Relaxed structures from a DFT study of W on Mo's site in free-standing monolayer 2H-MoSe2

They can include metastable forms and reference structures, such as a clean host or a free molecule. Learned potentials proposed many of the starting structures, and made any amorphous part.

A slab (Mo35Se72W, charge +2), relaxed in r2SCAN+rVV10:
108
Lattice="19.822 0 0 -9.911 17.1663 0 0 0 19" pbc="T T F"
Se -0.004 1.904 7.84
Se 3.307 1.914 7.838
Se 6.612 1.906 7.839
Se 9.907 1.905 7.839
Se 13.213 1.912 7.839
Se 16.519 1.908 7.838
Se -1.653 4.772 7.839
Se 1.656 4.765 7.84
Se 4.952 4.767 7.84
Se 8.259 4.773 7.84
Se 11.566 4.767 7.84
Se 14.862 4.767 7.839
Se -3.3 7.628 7.84
Se -0.004 7.626 7.84
Se 3.303 7.633 7.84
Se 6.611 7.628 7.84
Se 9.907 7.627 7.839
Se 13.214 7.634 7.839
Se -4.959 10.488 7.84
Se -1.653 10.495 7.84
Se 1.656 10.489 7.84
Se 4.952 10.488 7.839
Se 8.258 10.494 7.84
Se 11.567 10.488 7.839
Se -0.004 13.349 7.84
Se 9.907 13.345 7.837
Se -6.61 13.357 7.84
Se -3.301 13.35 7.84
Se 3.304 13.356 7.839
Se 6.613 13.35 7.839
Se -8.256 16.212 7.839
Se -4.96 16.212 7.84
Se -1.653 16.217 7.84
Se 1.656 16.211 7.839
Se 4.952 16.211 7.838
Se 8.26 16.219 7.839
Mo 3.305 0.011 9.501
Mo 13.216 0.006 9.499
Mo 16.51 0.001 9.499
Mo -1.657 2.869 9.5
Mo 1.652 2.857 9.5
Mo 4.962 2.858 9.501
Mo 8.26 2.867 9.5
Mo 11.557 2.858 9.5
Mo 14.87 2.858 9.5
Mo 0.004 5.717 9.5
Mo 3.304 5.728 9.5
Mo 6.602 5.72 9.5
Mo 9.916 5.719 9.5
Mo 13.215 5.729 9.5
Mo 16.513 5.719 9.5
Mo -4.951 8.58 9.5
Mo -1.652 8.589 9.5
Mo 1.646 8.58 9.5
Mo 4.96 8.58 9.5
Mo 8.26 8.589 9.5
Mo 11.557 8.58 9.5
Mo -3.31 11.442 9.5
Mo 0.005 11.441 9.5
Mo 6.602 11.442 9.5
Mo 9.916 11.439 9.5
Mo -6.607 11.45 9.5
Mo 3.305 11.451 9.5
Mo -4.952 14.303 9.5
Mo -1.652 14.312 9.5
Mo 1.646 14.303 9.5
Mo 4.962 14.303 9.499
Mo 8.263 14.308 9.5
Mo 11.553 14.3 9.5
W -9.905 17.163 9.5
Mo -3.31 17.164 9.5
Mo 0.005 17.163 9.5
Se -0.004 1.904 11.16
Se 3.307 1.914 11.163
Se 6.613 1.906 11.161
Se 9.908 1.905 11.161
Se 13.213 1.912 11.16
Se 16.519 1.907 11.161
Se -1.653 4.772 11.161
Se 1.656 4.765 11.161
Se 4.953 4.767 11.161
Se 8.259 4.773 11.161
Se 11.566 4.767 11.16
Se 14.862 4.767 11.16
Se -3.3 7.628 11.16
Se -0.004 7.626 11.16
Se 3.303 7.634 11.161
Se 6.611 7.628 11.161
Se 9.907 7.627 11.161
Se 13.214 7.634 11.161
Se -4.959 10.488 11.161
Se -1.653 10.495 11.16
Se 1.656 10.489 11.16
Se 4.952 10.488 11.16
Se 8.258 10.494 11.16
Se 11.567 10.488 11.161
Se -0.004 13.349 11.16
Se 9.907 13.345 11.162
Se -6.61 13.356 11.16
Se -3.301 13.35 11.161
Se 3.304 13.357 11.16
Se 6.613 13.351 11.16
Se -8.257 16.212 11.162
Se -4.96 16.212 11.16
Se -1.652 16.217 11.16
Se 1.656 16.211 11.16
Se 4.952 16.211 11.16
Se 8.26 16.218 11.16

A slab (Mo35Se72W, charge +1, net moment 1 μB), relaxed in r2SCAN+rVV10:
108
Lattice="19.822 0 0 -9.911 17.1663 0 0 0 19" pbc="T T F"
Se -0.002 1.905 7.841
Se 3.307 1.911 7.84
Se 6.61 1.907 7.841
Se 9.909 1.906 7.841
Se 13.213 1.91 7.84
Se 16.517 1.909 7.839
Se -1.653 4.769 7.841
Se 1.654 4.766 7.842
Se 4.954 4.768 7.842
Se 8.259 4.77 7.841
Se 11.564 4.768 7.841
Se 14.864 4.768 7.841
Se -3.302 7.628 7.841
Se -0.002 7.627 7.842
Se 3.303 7.631 7.841
Se 6.609 7.628 7.841
Se 9.909 7.628 7.841
Se 13.214 7.632 7.841
Se -4.958 10.489 7.841
Se -1.652 10.492 7.841
Se 1.654 10.489 7.841
Se 4.954 10.489 7.841
Se 8.258 10.491 7.841
Se 11.565 10.488 7.841
Se 9.909 13.346 7.839
Se -6.609 13.354 7.842
Se -3.303 13.351 7.841
Se -0.002 13.35 7.841
Se 3.304 13.354 7.841
Se 6.611 13.351 7.841
Se -8.258 16.213 7.841
Se -4.958 16.213 7.842
Se -1.653 16.215 7.841
Se 1.654 16.212 7.84
Se 4.955 16.212 7.84
Se 8.261 16.216 7.84
Mo 3.305 0.007 9.5
Mo 6.604 -0.001 9.5
Mo 13.216 0.003 9.499
Mo 16.514 0.003 9.499
Mo 1.654 2.859 9.5
Mo 4.959 2.86 9.501
Mo 8.26 2.864 9.5
Mo 11.56 2.86 9.499
Mo 14.867 2.86 9.499
Mo 18.166 2.864 9.5
Mo 0.002 5.718 9.5
Mo 3.303 5.724 9.5
Mo 6.605 5.721 9.5
Mo 9.913 5.72 9.5
Mo 13.214 5.725 9.5
Mo 16.516 5.72 9.5
Mo -4.953 8.581 9.5
Mo -1.652 8.585 9.5
Mo 1.649 8.582 9.5
Mo 4.957 8.581 9.5
Mo 8.259 8.585 9.5
Mo 11.56 8.581 9.5
Mo -6.608 11.447 9.5
Mo -3.307 11.443 9.5
Mo 0.002 11.442 9.5
Mo 3.304 11.447 9.499
Mo 6.605 11.443 9.499
Mo 9.913 11.441 9.5
Mo -4.955 14.304 9.5
Mo -1.652 14.308 9.5
Mo 1.65 14.304 9.499
Mo 4.959 14.305 9.499
Mo 8.263 14.304 9.499
Mo 11.557 14.301 9.5
W -9.908 17.164 9.5
Mo 0.002 17.165 9.499
Se -0.002 1.904 11.159
Se 3.307 1.911 11.161
Se 6.61 1.906 11.159
Se 9.909 1.906 11.158
Se 13.213 1.909 11.158
Se 16.517 1.908 11.159
Se -1.653 4.769 11.159
Se 1.654 4.766 11.159
Se 4.954 4.768 11.159
Se 8.259 4.77 11.159
Se 11.564 4.767 11.158
Se 14.864 4.767 11.158
Se -3.302 7.628 11.159
Se -0.002 7.627 11.158
Se 3.303 7.631 11.159
Se 6.609 7.629 11.159
Se 9.909 7.628 11.159
Se 13.214 7.631 11.159
Se -4.957 10.489 11.159
Se -1.652 10.493 11.159
Se 1.654 10.49 11.158
Se 4.954 10.49 11.158
Se 8.258 10.492 11.158
Se 11.565 10.489 11.159
Se 9.909 13.346 11.16
Se -6.61 13.354 11.158
Se -3.302 13.351 11.158
Se -0.001 13.35 11.158
Se 3.304 13.354 11.157
Se 6.611 13.351 11.158
Se -8.259 16.212 11.16
Se -4.958 16.213 11.159
Se -1.652 16.215 11.158
Se 1.654 16.212 11.158
Se 4.955 16.212 11.158
Se 8.26 16.216 11.158

A slab (Mo35Se72W), relaxed in r2SCAN+rVV10:
108
Lattice="19.822 0 0 -9.911 17.1663 0 0 0 19" pbc="T T F"
Se 0 1.905 7.842
Se 3.307 1.909 7.84
Se 6.608 1.907 7.842
Se 9.911 1.907 7.842
Se 13.214 1.907 7.843
Se 16.516 1.908 7.842
Se -1.653 4.766 7.842
Se 1.652 4.766 7.842
Se 4.956 4.769 7.841
Se 8.259 4.768 7.842
Se 11.563 4.768 7.842
Se 14.866 4.769 7.842
Se -3.304 7.629 7.842
Se 0 7.628 7.842
Se 3.304 7.629 7.842
Se 6.607 7.629 7.842
Se 9.911 7.629 7.842
Se 13.214 7.629 7.842
Se -4.956 10.49 7.842
Se -1.651 10.49 7.842
Se 1.653 10.49 7.843
Se 4.956 10.491 7.842
Se 8.258 10.49 7.843
Se 11.563 10.49 7.843
Se 9.911 13.348 7.841
Se -6.609 13.351 7.843
Se -3.304 13.352 7.842
Se 0.001 13.351 7.842
Se 3.306 13.352 7.843
Se 6.61 13.352 7.843
Se -8.261 16.213 7.842
Se -4.956 16.213 7.841
Se -1.652 16.212 7.842
Se 1.653 16.213 7.843
Se 4.958 16.214 7.843
Se 8.261 16.213 7.844
W 0 0.001 9.5
Mo 3.306 0.003 9.499
Mo 6.607 -0.001 9.499
Mo 9.911 0 9.499
Mo 13.216 -0.001 9.5
Mo 16.518 0.003 9.501
Mo 1.656 2.86 9.499
Mo 4.958 2.862 9.499
Mo 8.26 2.86 9.499
Mo 11.563 2.861 9.499
Mo 14.865 2.862 9.5
Mo 18.167 2.859 9.5
Mo -3.304 5.721 9.499
Mo 0 5.72 9.499
Mo 3.303 5.721 9.499
Mo 6.607 5.722 9.499
Mo 9.911 5.722 9.499
Mo 13.214 5.722 9.499
Mo -4.956 8.583 9.499
Mo -1.652 8.582 9.499
Mo 1.652 8.582 9.499
Mo 4.955 8.583 9.499
Mo 8.259 8.582 9.499
Mo 11.562 8.582 9.499
Mo -6.607 11.444 9.499
Mo -3.304 11.444 9.499
Mo 0 11.444 9.499
Mo 3.305 11.444 9.5
Mo 6.607 11.444 9.5
Mo 9.91 11.443 9.5
Mo -4.957 14.306 9.499
Mo -1.651 14.305 9.499
Mo 1.653 14.305 9.5
Mo 4.958 14.307 9.501
Mo 8.263 14.301 9.501
Mo 11.56 14.301 9.5
Se 0.001 1.905 11.157
Se 3.308 1.909 11.157
Se 6.608 1.907 11.156
Se 9.911 1.907 11.156
Se 13.214 1.907 11.157
Se 16.516 1.909 11.158
Se -1.652 4.767 11.157
Se 1.652 4.766 11.156
Se 4.956 4.768 11.156
Se 8.259 4.768 11.156
Se 11.563 4.768 11.156
Se 14.866 4.769 11.157
Se -3.304 7.629 11.156
Se 0 7.628 11.156
Se 3.303 7.628 11.156
Se 6.607 7.629 11.156
Se 9.911 7.629 11.157
Se 13.215 7.629 11.156
Se -4.955 10.49 11.156
Se -1.652 10.49 11.156
Se 1.652 10.49 11.156
Se 4.956 10.49 11.157
Se 8.259 10.489 11.157
Se 11.563 10.489 11.156
Se 9.912 13.347 11.16
Se -6.608 13.351 11.156
Se -3.304 13.351 11.156
Se 0.001 13.351 11.156
Se 3.305 13.352 11.157
Se 6.61 13.352 11.158
Se -8.259 16.213 11.157
Se -4.956 16.213 11.157
Se -1.652 16.212 11.156
Se 1.652 16.212 11.157
Se 4.957 16.214 11.158
Se 8.262 16.213 11.158

A slab (Mo35Se72W), relaxed in HSE06:
108
Lattice="19.6876 0 0 -9.8438 17.05 0 0 0 19" pbc="T T F"
Se 0 1.898 7.847
Se 3.284 1.896 7.848
Se 6.564 1.894 7.849
Se 9.844 1.894 7.85
Se 4.922 4.737 7.849
Se 8.203 4.736 7.85
Se 3.281 7.577 7.85
Se 6.562 7.578 7.849
Se 9.844 7.577 7.85
Se 13.125 7.578 7.85
Se -4.922 10.419 7.85
Se 4.922 10.42 7.85
Se 8.202 10.419 7.85
Se 11.485 10.419 7.85
Se -6.563 13.26 7.85
Se -3.281 13.261 7.85
Se 9.844 13.258 7.849
Se -8.2 16.101 7.847
Se -4.921 16.103 7.849
Se -1.64 16.102 7.85
Se 8.201 16.101 7.848
Se 13.124 1.894 7.85
Se 16.403 1.896 7.85
Se -1.642 4.736 7.85
Se 1.641 4.735 7.85
Se 11.484 4.736 7.85
Se 14.765 4.737 7.85
Se -3.281 7.578 7.85
Se 0 7.577 7.85
Se -1.64 10.419 7.85
Se 1.641 10.419 7.85
Se 0.001 13.261 7.85
Se 3.283 13.262 7.851
Se 6.564 13.261 7.85
Se 1.641 16.103 7.85
Se 4.923 16.104 7.851
W 0 0 9.5
Mo 3.286 0.003 9.499
Mo 6.563 0 9.499
Mo 9.844 0 9.5
Mo 13.125 0 9.501
Mo 16.404 0.004 9.501
Mo 1.646 2.842 9.5
Mo 4.924 2.842 9.499
Mo 8.204 2.842 9.499
Mo 11.484 2.842 9.5
Mo 14.764 2.843 9.501
Mo 18.043 2.842 9.501
Mo -3.282 5.684 9.5
Mo -0.001 5.682 9.5
Mo 3.281 5.683 9.5
Mo 6.562 5.683 9.499
Mo 9.844 5.683 9.5
Mo 13.125 5.684 9.5
Mo -4.922 8.525 9.5
Mo -1.641 8.525 9.5
Mo 1.64 8.525 9.5
Mo 4.922 8.525 9.5
Mo 8.203 8.524 9.5
Mo 11.484 8.524 9.5
Mo -6.563 11.366 9.5
Mo -3.281 11.366 9.5
Mo 0 11.367 9.5
Mo 3.282 11.367 9.5
Mo 6.562 11.367 9.5
Mo 9.843 11.365 9.5
Mo -4.923 14.209 9.499
Mo -1.64 14.208 9.5
Mo 1.641 14.208 9.5
Mo 4.924 14.21 9.501
Mo 8.206 14.204 9.5
Mo 11.483 14.203 9.499
Se 6.564 1.894 11.149
Se 9.844 1.894 11.15
Se 1.641 4.735 11.15
Se 4.922 4.736 11.149
Se 8.203 4.736 11.149
Se 11.484 4.736 11.15
Se 0 7.577 11.15
Se 3.281 7.577 11.149
Se 6.562 7.577 11.149
Se 9.844 7.577 11.15
Se 13.125 7.578 11.15
Se -4.922 10.42 11.15
Se -1.64 10.42 11.15
Se 1.641 10.419 11.15
Se 4.922 10.419 11.15
Se 8.203 10.418 11.15
Se 11.485 10.418 11.149
Se -6.563 13.26 11.149
Se -3.281 13.261 11.149
Se 0.001 13.261 11.15
Se 3.283 13.262 11.15
Se -4.921 16.104 11.15
Se -1.64 16.103 11.15
Se 0 1.897 11.153
Se 3.285 1.896 11.15
Se 13.124 1.895 11.15
Se 16.403 1.897 11.151
Se -1.642 4.736 11.151
Se 14.765 4.737 11.151
Se -3.282 7.578 11.15
Se 6.564 13.261 11.15
Se 9.844 13.257 11.151
Se -8.2 16.101 11.152
Se 1.64 16.103 11.15
Se 4.922 16.104 11.151
Se 8.202 16.101 11.153

A slab (Mo35Se72W, charge -1, net moment 1 μB), relaxed in r2SCAN+rVV10:
108
Lattice="19.822 0 0 -9.911 17.1663 0 0 0 19" pbc="T T F"
Se 0.001 1.906 7.844
Se 3.308 1.909 7.843
Se 6.608 1.907 7.845
Se 9.911 1.906 7.845
Se 13.215 1.908 7.845
Se 16.515 1.909 7.844
Se -1.652 4.767 7.845
Se 1.652 4.767 7.845
Se 4.956 4.768 7.845
Se 8.26 4.768 7.845
Se 11.563 4.769 7.845
Se 14.866 4.769 7.845
Se -3.304 7.63 7.845
Se 0 7.628 7.845
Se 3.304 7.629 7.846
Se 6.607 7.629 7.845
Se 9.911 7.628 7.845
Se 13.216 7.63 7.844
Se -4.955 10.49 7.845
Se -1.651 10.491 7.845
Se 1.652 10.491 7.845
Se 4.956 10.49 7.845
Se 8.259 10.49 7.845
Se 11.563 10.49 7.845
Se 9.911 13.347 7.843
Se -6.608 13.352 7.845
Se -3.304 13.352 7.845
Se 0.001 13.351 7.845
Se 3.307 13.352 7.846
Se 6.609 13.353 7.845
Se -8.261 16.214 7.845
Se -4.956 16.213 7.845
Se -1.651 16.212 7.845
Se 1.653 16.213 7.845
Se 4.958 16.213 7.845
Se 8.261 16.214 7.845
W 0 0.001 9.5
Mo 3.307 0.004 9.499
Mo 6.607 0 9.5
Mo 9.912 0 9.5
Mo 13.216 0 9.5
Mo 16.518 0.005 9.5
Mo 1.658 2.859 9.5
Mo 4.958 2.861 9.5
Mo 8.26 2.86 9.5
Mo 11.562 2.861 9.5
Mo 14.865 2.862 9.5
Mo 18.167 2.859 9.5
Mo -3.304 5.722 9.5
Mo 0.001 5.72 9.5
Mo 3.304 5.721 9.5
Mo 6.608 5.722 9.5
Mo 9.911 5.722 9.5
Mo 13.214 5.723 9.5
Mo -4.956 8.583 9.5
Mo -1.651 8.582 9.5
Mo 1.652 8.582 9.5
Mo 4.956 8.583 9.5
Mo 8.259 8.582 9.5
Mo 11.564 8.582 9.5
Mo -6.607 11.444 9.5
Mo -3.304 11.444 9.5
Mo 0.001 11.444 9.5
Mo 3.305 11.445 9.5
Mo 6.608 11.445 9.5
Mo 9.911 11.443 9.5
Mo -4.956 14.306 9.5
Mo -1.651 14.305 9.5
Mo 1.654 14.305 9.5
Mo 4.958 14.307 9.5
Mo 8.264 14.302 9.5
Mo 11.559 14.301 9.5
Se 0.001 1.905 11.155
Se 3.308 1.909 11.156
Se 6.608 1.907 11.155
Se 9.911 1.906 11.155
Se 13.215 1.908 11.155
Se 16.515 1.91 11.156
Se -1.652 4.767 11.154
Se 1.652 4.766 11.154
Se 4.956 4.768 11.155
Se 8.26 4.768 11.154
Se 11.563 4.769 11.154
Se 14.866 4.769 11.155
Se -3.304 7.63 11.155
Se 0 7.628 11.154
Se 3.304 7.629 11.154
Se 6.607 7.629 11.155
Se 9.911 7.628 11.155
Se 13.216 7.63 11.155
Se -4.955 10.49 11.154
Se -1.651 10.491 11.154
Se 1.652 10.491 11.154
Se 4.956 10.49 11.155
Se 8.259 10.49 11.155
Se 11.563 10.49 11.154
Se 9.911 13.347 11.157
Se -6.608 13.352 11.155
Se -3.304 13.352 11.154
Se 0.001 13.351 11.155
Se 3.306 13.352 11.154
Se 6.61 13.353 11.155
Se -8.26 16.214 11.154
Se -4.956 16.213 11.155
Se -1.651 16.213 11.154
Se 1.652 16.213 11.154
Se 4.958 16.213 11.155
Se 8.262 16.214 11.155

A slab (Mo35Se72W, charge -2, net moment 2 μB), relaxed in r2SCAN+rVV10:
108
Lattice="19.822 0 0 -9.911 17.1663 0 0 0 19" pbc="T T F"
Se 0.001 1.904 7.845
Se 3.307 1.908 7.848
Se 6.609 1.907 7.847
Se 9.911 1.907 7.848
Se 13.214 1.907 7.847
Se 16.516 1.908 7.848
Se -1.652 4.766 7.847
Se 1.653 4.766 7.846
Se 4.956 4.769 7.847
Se 8.26 4.768 7.847
Se 11.563 4.768 7.847
Se 14.867 4.769 7.846
Se -3.303 7.628 7.847
Se 0 7.627 7.849
Se 3.304 7.628 7.847
Se 6.608 7.629 7.848
Se 9.912 7.629 7.847
Se 13.215 7.629 7.848
Se -4.956 10.491 7.847
Se -1.652 10.49 7.847
Se 1.652 10.49 7.848
Se 4.957 10.491 7.847
Se 8.259 10.489 7.847
Se 11.564 10.489 7.846
Se 9.911 13.348 7.848
Se -6.609 13.352 7.847
Se -3.305 13.352 7.849
Se 0.001 13.351 7.847
Se 3.306 13.352 7.849
Se 6.61 13.352 7.847
Se -8.261 16.214 7.845
Se -4.957 16.214 7.847
Se -1.652 16.213 7.847
Se 1.653 16.213 7.847
Se 4.958 16.214 7.847
Se 8.262 16.213 7.845
W 0 -0.001 9.5
Mo 3.304 0 9.5
Mo 6.606 0 9.5
Mo 13.216 0 9.5
Mo 16.52 0 9.5
Mo -1.651 2.86 9.5
Mo 1.652 2.86 9.5
Mo 4.96 2.863 9.5
Mo 8.258 2.862 9.5
Mo 11.565 2.862 9.5
Mo 14.863 2.863 9.5
Mo -3.304 5.721 9.5
Mo 0.001 5.716 9.5
Mo 3.303 5.721 9.5
Mo 6.608 5.72 9.5
Mo 9.911 5.722 9.5
Mo 13.215 5.72 9.5
Mo -4.953 8.584 9.5
Mo -1.653 8.583 9.5
Mo 1.654 8.583 9.5
Mo 4.954 8.584 9.5
Mo 8.261 8.583 9.5
Mo 11.562 8.584 9.5
Mo -6.608 11.444 9.5
Mo -3.304 11.442 9.5
Mo 0 11.444 9.5
Mo 3.306 11.442 9.5
Mo 6.608 11.444 9.5
Mo 9.912 11.439 9.5
Mo -8.259 14.305 9.5
Mo -4.96 14.308 9.5
Mo -1.65 14.307 9.5
Mo 1.651 14.307 9.5
Mo 4.961 14.308 9.5
Mo 8.26 14.306 9.5
Mo 0.001 17.163 9.5
Se 0.001 1.904 11.154
Se 3.307 1.909 11.152
Se 6.609 1.907 11.153
Se 9.911 1.907 11.151
Se 13.214 1.907 11.153
Se 16.516 1.908 11.152
Se -1.652 4.766 11.153
Se 1.653 4.766 11.153
Se 4.956 4.769 11.153
Se 8.26 4.768 11.153
Se 11.563 4.768 11.152
Se 14.867 4.769 11.153
Se -3.303 7.628 11.152
Se 0 7.627 11.151
Se 3.304 7.628 11.152
Se 6.607 7.629 11.151
Se 9.912 7.629 11.152
Se 13.215 7.629 11.151
Se -4.956 10.491 11.152
Se -1.651 10.49 11.152
Se 1.652 10.49 11.152
Se 4.957 10.491 11.153
Se 8.259 10.489 11.153
Se 11.564 10.489 11.153
Se 9.911 13.348 11.152
Se -6.609 13.352 11.153
Se -3.305 13.352 11.151
Se 0.001 13.351 11.152
Se 3.306 13.352 11.151
Se 6.61 13.352 11.153
Se -8.261 16.213 11.155
Se -4.956 16.214 11.153
Se -1.652 16.213 11.152
Se 1.653 16.213 11.153
Se 4.957 16.214 11.153
Se 8.262 16.213 11.155

A slab (Mo35Se72W), relaxed in rev-vdW-DF2:
108
Lattice="19.8217 0 0 -9.9108 17.1661 0 0 0 19" pbc="T T F"
Se 0 1.908 7.825
Se 3.307 1.909 7.826
Se 6.608 1.907 7.826
Se 9.911 1.907 7.827
Se 13.214 1.907 7.827
Se 16.515 1.909 7.827
Se -1.653 4.767 7.827
Se 1.652 4.767 7.827
Se 4.956 4.769 7.826
Se 8.259 4.768 7.827
Se 11.563 4.768 7.827
Se 14.865 4.769 7.827
Se -3.304 7.629 7.827
Se 0 7.629 7.827
Se 3.303 7.629 7.827
Se 6.607 7.63 7.827
Se 9.91 7.629 7.827
Se 13.214 7.63 7.827
Se -4.956 10.491 7.827
Se -1.651 10.49 7.827
Se 1.653 10.491 7.827
Se 4.956 10.491 7.827
Se 8.258 10.49 7.827
Se 11.562 10.49 7.827
Se 9.911 13.348 7.826
Se -6.608 13.351 7.827
Se -3.304 13.352 7.827
Se 0.001 13.352 7.827
Se 3.306 13.352 7.828
Se 6.609 13.352 7.828
Se -8.259 16.212 7.826
Se -4.955 16.213 7.826
Se -1.652 16.212 7.827
Se 1.653 16.213 7.827
Se 4.957 16.214 7.828
Se 8.258 16.212 7.827
W 0 0.001 9.5
Mo 3.307 0.003 9.499
Mo 6.607 0 9.499
Mo 9.911 0 9.499
Mo 13.215 0 9.5
Mo 16.516 0.003 9.501
Mo 1.656 2.861 9.499
Mo 4.958 2.862 9.499
Mo 8.26 2.861 9.499
Mo 11.562 2.861 9.499
Mo 14.865 2.862 9.5
Mo 18.167 2.861 9.5
Mo -3.304 5.722 9.499
Mo 0 5.721 9.499
Mo 3.303 5.721 9.499
Mo 6.607 5.722 9.499
Mo 9.91 5.722 9.499
Mo 13.214 5.723 9.499
Mo -4.956 8.583 9.499
Mo -1.652 8.583 9.499
Mo 1.651 8.583 9.499
Mo 4.955 8.583 9.499
Mo 8.259 8.583 9.499
Mo 11.562 8.582 9.499
Mo -6.607 11.444 9.499
Mo -3.304 11.444 9.499
Mo 0 11.444 9.499
Mo 3.304 11.444 9.5
Mo 6.607 11.445 9.5
Mo 9.91 11.443 9.5
Mo -4.956 14.306 9.499
Mo -1.651 14.305 9.499
Mo 1.652 14.305 9.5
Mo 4.957 14.307 9.501
Mo 8.262 14.301 9.501
Mo 11.56 14.301 9.5
Se 0.001 1.909 11.174
Se 3.307 1.909 11.172
Se 6.608 1.907 11.172
Se 9.911 1.907 11.172
Se 13.213 1.908 11.172
Se 16.515 1.91 11.173
Se -1.653 4.768 11.172
Se 1.652 4.767 11.172
Se 4.956 4.769 11.172
Se 8.259 4.768 11.171
Se 11.562 4.769 11.172
Se 14.865 4.77 11.172
Se -3.304 7.63 11.172
Se 0 7.629 11.172
Se 3.303 7.629 11.171
Se 6.607 7.629 11.172
Se 9.911 7.629 11.172
Se 13.214 7.63 11.172
Se -4.955 10.49 11.172
Se -1.652 10.49 11.171
Se 1.652 10.49 11.172
Se 4.956 10.49 11.172
Se 8.258 10.489 11.172
Se 11.563 10.489 11.172
Se 9.912 13.348 11.175
Se -6.608 13.351 11.172
Se -3.304 13.352 11.171
Se 0.001 13.351 11.172
Se 3.305 13.352 11.172
Se 6.609 13.351 11.173
Se -8.257 16.212 11.173
Se -4.956 16.214 11.172
Se -1.652 16.212 11.172
Se 1.652 16.212 11.172
Se 4.956 16.214 11.173
Se 8.26 16.212 11.175
